Relaxed structures from a DFT study of gaseous GeMe3(NH2); name: aminotrimethylgermane

They can include metastable forms and fragments. An ion may have rearranged or come apart. Learned potentials proposed many of the starting structures.

The neutral form of GeMe3(NH2) (3 C, 1 Ge, 11 H and 1 N atoms, singlet), relaxed in ωB97X-D3(BJ):
16
pbc="F F F"
Ge -0.059 -0.12 0
C 0.312 0.044 1.904
H -0.581 -0.218 2.491
H 1.131 -0.63 2.2
H 0.61 1.073 2.155
C 1.528 0.379 -1.03
H 1.803 1.428 -0.839
H 1.344 0.263 -2.109
H 2.385 -0.256 -0.756
C -1.57 0.98 -0.546
H -2.464 0.718 0.04
H -1.349 2.047 -0.393
H -1.797 0.827 -1.612
N -0.571 -1.879 -0.28
H -0.839 -2.089 -1.233
H 0.117 -2.565 0.007

The cation of GeMe3(NH2) (3 C, 1 Ge, 11 H and 1 N atoms, charge +1, doublet), relaxed in ωB97X-D3(BJ):
16
pbc="F F F"
Ge 0 0.118 0.046
C 0.319 0.025 1.942
H -0.581 -0.297 2.485
H 1.155 -0.65 2.175
H 0.589 1.032 2.297
C 1.568 0.371 -1.063
H 1.899 1.412 -0.912
H 1.337 0.231 -2.128
H 2.386 -0.299 -0.764
C -1.605 0.992 -0.559
H -2.483 0.658 0.012
H -1.487 2.076 -0.402
H -1.774 0.823 -1.633
N -0.382 -1.796 -0.401
H -0.966 -2.101 -1.185
H 0.026 -2.596 0.09
